Relaxed structures from a DFT study of NH3 on S's site in free-standing monolayer 2H-MoS2

They can include metastable forms and reference structures, such as a clean host or a free molecule. Learned potentials proposed many of the starting structures, and made any amorphous part.

A slab (H3Mo36NS71), relaxed in rev-vdW-DF2:
111
Lattice="19.0201 0 0 -9.5101 16.4719 0 0 0 19" pbc="T T F"
S 15.841 1.846 7.147
S 7.934 15.541 7.147
S 6.32 1.837 7.246
S 9.502 1.833 7.217
S 12.675 1.836 7.198
S -1.57 4.571 7.211
S 7.921 4.578 7.232
S 11.094 4.578 7.215
S 14.268 4.579 7.211
S -3.167 7.317 7.219
S 0.006 7.294 7.243
S 3.166 7.3 7.247
S 6.34 7.317 7.232
S 9.512 7.322 7.222
S 12.682 7.322 7.22
S -4.757 10.065 7.222
S -1.588 10.057 7.222
S 1.58 10.051 7.223
S 4.754 10.058 7.217
S 7.927 10.064 7.215
S 11.097 10.068 7.22
S -6.342 12.815 7.219
S -3.18 12.813 7.222
S -0.011 12.805 7.213
S 3.161 12.8 7.2
S 6.343 12.804 7.198
S 9.514 12.812 7.211
S 4.741 15.549 7.177
S -7.922 15.572 7.211
S -4.775 15.576 7.243
S -1.601 15.56 7.223
S 1.571 15.555 7.2
S 0.052 1.86 7.252
S 3.101 1.876 7.337
S 1.59 4.493 7.337
S 4.751 4.573 7.259
Mo 15.858 0.005 8.722
Mo 18.953 0.016 8.705
Mo 17.415 2.68 8.705
Mo 3.157 0.007 8.825
Mo 6.335 0 8.805
Mo 9.508 -0.001 8.78
Mo 12.678 0 8.756
Mo 7.93 2.746 8.798
Mo 11.099 2.743 8.778
Mo 14.274 2.736 8.764
Mo 4.77 2.762 8.843
Mo -0.001 5.476 8.825
Mo 3.191 5.495 8.843
Mo 6.347 5.495 8.811
Mo 9.515 5.492 8.791
Mo 12.683 5.487 8.782
Mo 15.849 5.482 8.778
Mo -4.752 8.233 8.79
Mo -1.587 8.228 8.794
Mo 1.582 8.231 8.805
Mo 4.758 8.24 8.798
Mo 7.929 8.24 8.791
Mo 11.098 8.237 8.788
Mo -6.342 10.985 8.79
Mo -3.173 10.98 8.788
Mo -0.003 10.978 8.786
Mo 3.168 10.98 8.78
Mo 6.34 10.986 8.778
Mo 9.508 10.985 8.782
Mo -4.763 13.729 8.794
Mo -1.59 13.725 8.786
Mo 1.582 13.725 8.77
Mo 4.753 13.725 8.756
Mo 7.922 13.739 8.764
Mo 11.087 13.73 8.778
Mo 1.524 2.71 8.996
S 12.695 1.821 10.334
S 15.896 1.789 10.323
S -1.595 4.499 10.327
S 14.268 4.56 10.342
S 0.002 12.813 10.347
S 3.173 12.819 10.335
S 6.339 12.829 10.334
S 9.498 12.822 10.342
S -7.996 15.587 10.327
S 1.594 15.556 10.335
S 4.767 15.564 10.305
S 7.912 15.617 10.323
S 3.244 1.807 10.425
S 6.368 1.824 10.382
S 9.524 1.825 10.352
S 4.783 4.591 10.405
S 7.942 4.577 10.367
S 11.104 4.569 10.352
S 1.602 4.651 10.425
S -3.171 7.307 10.357
S -0.011 7.324 10.375
S 3.179 7.348 10.382
S 6.35 7.335 10.367
S 9.516 7.324 10.358
S 12.682 7.316 10.354
S -4.757 10.065 10.356
S -1.588 10.065 10.356
S 1.584 10.074 10.357
S 4.758 10.08 10.352
S 7.924 10.077 10.352
S 11.092 10.07 10.354
S -6.353 12.818 10.358
S -3.172 12.809 10.356
S -4.758 15.546 10.375
S -1.579 15.552 10.357
N 0.541 2.142 11.094
H 0.425 1.127 11.211
H -0.394 2.555 11.213
H 1.145 2.488 11.853

A slab (H3Mo36NS71, charge -1, net moment 1 μB), relaxed in rev-vdW-DF2:
111
Lattice="19.0201 0 0 -9.5101 16.4719 0 0 0 19" pbc="T T F"
S 15.832 1.834 7.132
S 7.919 15.541 7.132
S 6.314 1.836 7.242
S 9.499 1.832 7.216
S 12.671 1.832 7.19
S 0.037 1.852 7.212
S -1.576 4.613 7.164
S 7.913 4.573 7.232
S 11.088 4.575 7.209
S 14.262 4.58 7.191
S -3.169 7.331 7.198
S 0.011 7.309 7.222
S 3.162 7.296 7.241
S 6.332 7.312 7.232
S 9.504 7.318 7.217
S 12.679 7.323 7.205
S -4.753 10.067 7.204
S -1.582 10.066 7.206
S 1.585 10.058 7.216
S 4.751 10.057 7.215
S 7.921 10.06 7.209
S 11.096 10.064 7.205
S -6.331 12.807 7.198
S -3.169 12.815 7.206
S -0.003 12.81 7.206
S 3.164 12.804 7.199
S 6.337 12.804 7.189
S 9.512 12.807 7.191
S -7.889 15.546 7.164
S -4.76 15.573 7.222
S -1.593 15.561 7.216
S 1.575 15.556 7.199
S 4.746 15.552 7.175
S 3.084 1.88 7.332
S 1.585 4.476 7.332
S 4.742 4.568 7.259
Mo 15.862 0.007 8.716
Mo 14.273 2.739 8.743
Mo 17.422 2.756 8.655
Mo 7.924 13.737 8.743
Mo 9.514 16.456 8.655
Mo 12.681 -0.001 8.754
Mo 7.924 2.741 8.796
Mo 11.098 2.742 8.772
Mo 4.762 2.757 8.838
Mo -3.17 5.495 8.752
Mo -0.015 5.489 8.796
Mo 3.183 5.492 8.837
Mo 6.338 5.49 8.811
Mo 9.511 5.489 8.786
Mo 12.682 5.489 8.767
Mo -4.753 8.237 8.771
Mo -1.585 8.238 8.775
Mo 1.581 8.237 8.795
Mo 4.75 8.238 8.796
Mo 7.924 8.238 8.786
Mo 11.096 8.237 8.776
Mo -6.338 10.983 8.771
Mo -3.169 10.982 8.772
Mo -0.001 10.983 8.776
Mo 3.168 10.983 8.778
Mo 6.338 10.987 8.772
Mo 9.509 10.984 8.767
Mo -7.922 13.724 8.752
Mo -4.754 13.726 8.775
Mo -1.585 13.726 8.777
Mo 1.584 13.727 8.768
Mo 4.754 13.728 8.754
Mo -6.349 16.46 8.796
Mo -3.172 16.468 8.796
Mo 0 16.47 8.778
Mo 1.463 2.674 8.991
S 9.523 1.825 10.349
S 12.703 1.825 10.325
S 15.921 1.822 10.286
S -1.593 4.525 10.313
S 11.106 4.571 10.342
S 14.274 4.563 10.319
S -3.17 7.313 10.336
S 9.515 7.324 10.349
S 12.684 7.318 10.338
S -4.754 10.067 10.339
S -1.588 10.067 10.342
S 4.757 10.081 10.349
S 7.926 10.079 10.342
S 11.094 10.072 10.338
S -6.347 12.816 10.336
S -3.171 12.809 10.342
S 0.003 12.814 10.341
S 3.176 12.822 10.334
S 6.347 12.835 10.325
S 9.503 12.826 10.318
S -7.972 15.574 10.313
S 1.597 15.558 10.334
S 4.777 15.57 10.302
S 7.954 15.623 10.286
S 3.214 1.793 10.412
S 6.358 1.817 10.378
S 1.574 4.633 10.41
S 4.767 4.583 10.401
S 7.937 4.574 10.364
S -0.015 7.326 10.356
S 3.167 7.344 10.377
S 6.344 7.333 10.364
S 1.582 10.077 10.351
S -4.759 15.542 10.356
S -1.578 15.549 10.351
N 0.492 2.109 11.113
H 0.44 1.09 11.236
H -0.467 2.471 11.194
H 1.065 2.509 11.868

A slab (H3Mo36NS71, charge -2), relaxed in rev-vdW-DF2:
111
Lattice="19.0201 0 0 -9.5101 16.4719 0 0 0 19" pbc="T T F"
S 0 1.809 7.195
S 3.23 1.802 7.157
S 6.358 1.823 7.219
S 9.51 1.827 7.23
S 12.662 1.823 7.22
S 15.789 1.802 7.159
S -1.598 4.581 7.157
S 1.597 4.583 7.157
S 4.766 4.579 7.212
S 7.929 4.579 7.233
S 11.09 4.579 7.232
S 14.253 4.579 7.21
S -3.176 7.327 7.214
S 0 7.32 7.203
S 3.176 7.327 7.215
S 6.345 7.333 7.24
S 9.509 7.335 7.249
S 12.675 7.333 7.239
S -4.76 10.076 7.245
S -1.586 10.069 7.228
S 1.588 10.069 7.229
S 4.761 10.077 7.247
S -3.171 12.809 7.24
S 0.001 12.807 7.232
S 3.173 12.809 7.243
S -4.76 15.546 7.233
S -1.582 15.548 7.228
S 1.584 15.548 7.229
S 4.763 15.547 7.237
S 7.929 10.088 7.266
S 11.091 10.088 7.265
S -6.354 12.836 7.262
S 6.355 12.837 7.266
S 9.509 12.841 7.289
S -8.023 15.621 7.361
S 8.023 15.622 7.363
Mo 1.643 2.701 8.651
Mo 17.378 2.702 8.652
Mo -0.001 5.465 8.739
Mo 3.196 0.03 8.799
Mo 15.826 0.032 8.803
Mo 4.765 2.739 8.77
Mo 7.927 2.742 8.797
Mo 11.092 2.742 8.797
Mo 14.253 2.742 8.77
Mo -3.164 5.484 8.759
Mo 3.165 5.484 8.76
Mo 6.34 5.491 8.794
Mo 9.51 5.493 8.805
Mo 12.68 5.492 8.792
Mo -4.747 8.235 8.8
Mo -1.582 8.229 8.782
Mo 1.582 8.229 8.782
Mo 4.747 8.235 8.802
Mo 7.923 8.244 8.818
Mo 11.097 8.244 8.817
Mo -6.331 10.993 8.825
Mo -3.164 10.979 8.805
Mo 0 10.976 8.797
Mo 3.164 10.979 8.807
Mo 6.333 10.994 8.827
Mo 9.51 10.997 8.842
Mo -4.745 13.728 8.816
Mo -1.58 13.722 8.801
Mo 1.582 13.722 8.802
Mo 4.746 13.728 8.82
Mo -3.162 16.466 8.793
Mo 0.001 16.467 8.796
Mo 3.164 16.467 8.795
Mo -7.92 13.722 8.857
Mo 7.921 13.725 8.86
Mo 0.002 0.247 9.024
S 3.136 1.848 10.343
S 15.877 1.854 10.343
S -1.556 4.479 10.286
S 1.554 4.484 10.287
S 4.738 4.57 10.338
S 14.281 4.573 10.338
S -0.001 7.279 10.328
S 6.333 1.829 10.357
S 9.51 1.826 10.364
S 12.685 1.83 10.358
S 7.919 4.573 10.365
S 11.1 4.574 10.364
S -3.151 7.296 10.351
S 3.151 7.296 10.352
S 6.329 7.315 10.37
S 9.51 7.32 10.378
S 12.691 7.316 10.369
S -1.578 10.048 10.363
S 1.578 10.048 10.364
S -4.741 10.059 10.377
S 4.742 10.059 10.378
S 7.917 10.069 10.394
S 11.104 10.069 10.393
S -6.315 12.814 10.404
S -3.157 12.807 10.376
S 0 12.803 10.368
S 3.157 12.807 10.379
S 6.317 12.815 10.407
S 9.511 12.824 10.422
S -7.874 15.572 10.421
S -4.744 15.571 10.37
S -1.583 15.555 10.365
S 1.583 15.556 10.366
S 4.747 15.572 10.373
S 7.883 15.571 10.428
H 0.433 2.272 11.129
N -0.033 1.358 11.165
H 18.023 1.504 11.489
H 0.459 0.76 11.843
